Crystal record: Ca4As2HBr (R3m)

This crystal was derived from Sr4N2HBr (R-3m; itself a constructed crystal) by replacing Sr by Ca, then replacing N by As, then rearranging the As and Br atoms into a pattern of space group R3m.

Structure relaxed by r2SCAN in the program VASP. Relaxed separately: PBEsol (VASP).

Computing times, on virtual CPUs of a shared Intel Xeon server
Method | k-points | One run
r2SCAN (VASP) | 8×8×8 | 9 min on 16 CPUs
PBEsol (VASP) | 8×8×8 | 4.9 min on 16 CPUs
One run is the wall time to compute the 16-atom cell from scratch, at fixed geometry with those k-points, plus any analysis of its bands, orbitals and charges, which differs between methods.

An atom moved by 0.9 Å as the cell relaxed, so its bonds may not be those that it was built with. A machine-learned potential finds that this structure, once disturbed, distorts and gains at least 38 meV per atom. The formation energy's elemental references include the Br2 molecule. The density of states is a broadened average over interpolated bands, and can be 20% or more from the value at the Fermi level itself. A review of the runs doubts the formation energy and band gap, as the cell's symmetry or starting geometry may have kept it from a lower structure.

The crystal is trigonal (R3m). Its primitive cell in extended XYZ format, in Å:
16
Lattice="-2.1382 -3.7035 0 2.1382 -3.7035 0 -2.1382 -1.2345 26.3802" pbc="T T T"
H -2.138 -3.703 0.239
H -2.138 -6.172 13.303
As -2.138 -6.172 23.209
As -2.138 -3.703 10.347
As 0 -4.938 16.096
As 0 -4.938 6.765
Br 0 -2.469 2.938
Br -2.138 -3.703 19.732
Ca -2.138 -6.172 17.497
Ca -2.138 -3.703 5.439
Ca 0 -4.938 21.65
Ca 0 -2.469 8.557
Ca -2.138 -3.703 14.553
Ca 0 -4.938 1.166
Ca -2.138 -3.703 24.601
Ca 0 -4.938 11.76

Property | r2SCAN | PBEsol
Formation energy (eV/atom) | −1.277 | −1.110
Volume per atom (Å³) | 26.11 | 24.98
Density of states within 0.4 eV of E_F (states/eV per atom) | 0.38 | 0.38

It has no band gap in r2SCAN, and the states at the Fermi level are mainly As p and Ca d.

At 0 K, the machine-learned potential PET-OMat-S finds it unstable, with imaginary vibration in a supercell of 64 atoms (down to 441i cm⁻¹). In r2SCAN another ordering, of space group R-3m, lies 122 meV/atom lower.